Relaxed structures: HgP2

Films of HgP2 with (001) faces were cut to different thicknesses. Each has the bulk's composition, and bare surfaces. The in-plane lattice was held at the bulk's, and all atoms relaxed.

HgP2 (P43212), relaxed in HSE06:
{"group": "P4_32_12", "cell": {"a": 5.291, "c": 19.731}, "sites": [["Hg", "8b", 0.1328, 0.346, 0.2037], ["P", "8b", 0.0166, 0.021, 0.6256], ["P", "8b", 0.1883, 0.7058, 0.4344]]}

The (001) surface of HgP2 (P43212), 4.9 Å film, relaxed in HSE06:
6
Lattice="5.2917 0 0 0 5.2917 0 0 0 16.0871" pbc="T T F"
P 1.553 4.121 6.681
Hg 3.194 0.705 6.95
P 0.031 5.066 8.031
P 2.677 2.871 8.056
Hg 0.549 1.941 9.137
P 4.199 3.817 9.406

The (001) surface of HgP2 (P43212), 4.9 Å film, relaxed in PBEsol:
6
Lattice="5.2523 0 0 0 5.2523 0 0 0 16.0871" pbc="T T F"
P 1.542 4.068 6.661
Hg 3.164 0.687 6.967
P 0.037 5.034 8.023
P 2.664 2.844 8.064
Hg 0.538 1.939 9.121
P 4.168 3.81 9.426

The (001) surface of HgP2 (P43212), 4.9 Å film, relaxed in r2SCAN:
6
Lattice="5.2918 0 0 0 5.2918 0 0 0 16.0871" pbc="T T F"
P 1.556 4.106 6.675
Hg 3.187 0.705 6.948
P 0.035 5.068 8.025
P 2.681 2.87 8.062
Hg 0.541 1.94 9.139
P 4.202 3.832 9.412

The (001) surface of HgP2 (P43212), 9.8 Å film, relaxed in HSE06:
12
Lattice="5.2917 0 0 0 5.2917 0 0 0 20.99" pbc="T T F"
P 1.424 4.127 6.661
Hg 3.113 0.678 6.942
P 2.498 2.824 8.03
P 5.266 5.134 8.026
P 4.21 3.64 9.195
Hg 0.679 1.813 9.601
Hg 3.479 4.612 11.389
P 1.652 1.082 11.795
P 0.157 0.025 12.964
P 2.468 2.794 12.96
Hg 4.614 2.179 14.048
P 1.165 3.868 14.329

The (001) surface of HgP2 (P43212), 9.8 Å film, relaxed in r2SCAN:
12
Lattice="5.2918 0 0 0 5.2918 0 0 0 20.99" pbc="T T F"
P 1.416 4.107 6.652
Hg 3.104 0.667 6.938
P 2.489 2.811 8.03
P 5.268 5.132 8.022
P 4.205 3.639 9.191
Hg 0.663 1.816 9.621
Hg 3.476 4.629 11.369
P 1.653 1.087 11.799
P 0.16 0.023 12.968
P 2.481 2.802 12.96
Hg 4.625 2.188 14.052
P 1.185 3.876 14.338

The (001) surface of HgP2 (P43212), 14.7 Å film, relaxed in HSE06:
18
Lattice="5.2917 0 0 0 5.2917 0 0 0 25.8929" pbc="T T F"
P 1.416 4.17 6.647
Hg 3.108 0.716 6.927
P 2.493 2.864 8.011
P 5.259 5.174 8.015
P 4.2 3.679 9.183
Hg 0.678 1.86 9.581
Hg 3.467 4.627 11.389
P 1.647 1.117 11.775
P 0.11 0.119 12.942
P 2.536 2.765 12.951
P 0.999 3.763 14.118
Hg 4.47 1.981 14.504
Hg 1.968 4.506 16.312
P 3.737 1.033 16.71
P 0.153 0.218 17.882
P 2.679 2.528 17.878
Hg 4.829 3.362 18.966
P 1.23 1.524 19.246

The (001) surface of HgP2 (P43212), 14.7 Å film, relaxed in PBEsol:
18
Lattice="5.2523 0 0 0 5.2523 0 0 0 25.8929" pbc="T T F"
P 1.378 4.121 6.656
Hg 3.058 0.694 6.972
P 2.448 2.829 8.043
P 5.208 5.147 8.041
P 4.157 3.65 9.219
Hg 0.651 1.847 9.605
Hg 3.439 4.609 11.396
P 1.637 1.114 11.768
P 0.091 0.133 12.945
P 2.536 2.759 12.948
P 0.989 3.741 14.125
Hg 4.439 1.983 14.497
Hg 1.975 4.473 16.288
P 3.722 1.024 16.674
P 0.179 0.203 17.85
P 2.671 2.521 17.852
Hg 4.821 3.32 18.921
P 1.248 1.495 19.237

The (001) surface of HgP2 (P43212), 14.7 Å film, relaxed in r2SCAN:
18
Lattice="5.2918 0 0 0 5.2918 0 0 0 25.8929" pbc="T T F"
P 1.4 4.153 6.635
Hg 3.092 0.708 6.92
P 2.477 2.854 8.006
P 5.253 5.175 8.009
P 4.188 3.682 9.175
Hg 0.657 1.867 9.597
Hg 3.457 4.641 11.369
P 1.641 1.123 11.777
P 0.102 0.123 12.942
P 2.544 2.769 12.951
P 1.004 3.769 14.116
Hg 4.481 1.995 14.524
Hg 1.989 4.513 16.296
P 3.75 1.036 16.718
P 0.169 0.208 17.887
P 2.685 2.529 17.884
Hg 4.845 3.354 18.973
P 1.246 1.507 19.258

The (001) surface of HgP2 (P43212), 19.6 Å film, relaxed in HSE06:
24
Lattice="5.2917 0 0 0 5.2917 0 0 0 30.7959" pbc="T T F"
P 1.443 4.165 6.633
Hg 3.136 0.711 6.913
P 2.521 2.859 7.996
P 5.286 5.169 8.002
P 4.228 3.674 9.168
Hg 0.706 1.855 9.567
Hg 3.494 4.621 11.374
P 1.676 1.113 11.761
P 0.138 0.113 12.924
P 2.563 2.762 12.939
P 1.026 3.761 14.106
Hg 4.504 1.973 14.484
Hg 1.973 4.504 16.312
P 3.761 1.026 16.69
P 0.113 0.138 17.872
P 2.762 2.563 17.856
P 1.113 1.676 19.035
Hg 4.621 3.494 19.421
Hg 1.855 0.706 21.229
P 3.674 4.228 21.628
P 2.859 2.521 22.8
P 5.169 5.286 22.794
Hg 0.711 3.136 23.883
P 4.165 1.443 24.163

The (001) surface of HgP2 (P43212), 19.6 Å film, relaxed in PBEsol:
24
Lattice="5.2523 0 0 0 5.2523 0 0 0 30.7959" pbc="T T F"
P 1.42 4.108 6.655
Hg 3.101 0.68 6.971
P 2.49 2.816 8.041
P 5.25 5.134 8.041
P 4.198 3.638 9.219
Hg 0.693 1.835 9.604
Hg 3.475 4.602 11.393
P 1.677 1.11 11.769
P 0.127 0.126 12.94
P 2.571 2.757 12.951
P 1.025 3.739 14.128
Hg 4.483 1.974 14.491
Hg 1.974 4.483 16.305
P 3.739 1.025 16.668
P 2.757 2.571 17.844
P 0.126 0.127 17.856
P 1.11 1.677 19.027
Hg 4.602 3.475 19.403
Hg 1.835 0.693 21.192
P 3.638 4.198 21.577
P 2.816 2.49 22.755
P 5.134 5.25 22.755
Hg 0.68 3.101 23.825
P 4.108 1.42 24.141

The (001) surface of HgP2 (P43212), 19.6 Å film, relaxed in r2SCAN:
24
Lattice="5.2918 0 0 0 5.2918 0 0 0 30.7959" pbc="T T F"
P 1.43 4.152 6.618
Hg 3.122 0.707 6.903
P 2.507 2.853 7.989
P 5.282 5.173 7.993
P 4.218 3.679 9.159
Hg 0.688 1.865 9.58
Hg 3.483 4.64 11.351
P 1.672 1.124 11.761
P 0.131 0.121 12.92
P 2.573 2.771 12.938
P 1.033 3.771 14.101
Hg 4.517 1.988 14.5
Hg 1.988 4.517 16.296
P 3.771 1.033 16.695
P 0.121 0.131 17.876
P 2.771 2.573 17.858
P 1.124 1.672 19.035
Hg 4.64 3.483 19.445
Hg 1.865 0.688 21.216
P 3.679 4.218 21.637
P 2.853 2.507 22.807
P 5.173 5.282 22.802
Hg 0.707 3.122 23.893
P 4.152 1.43 24.178
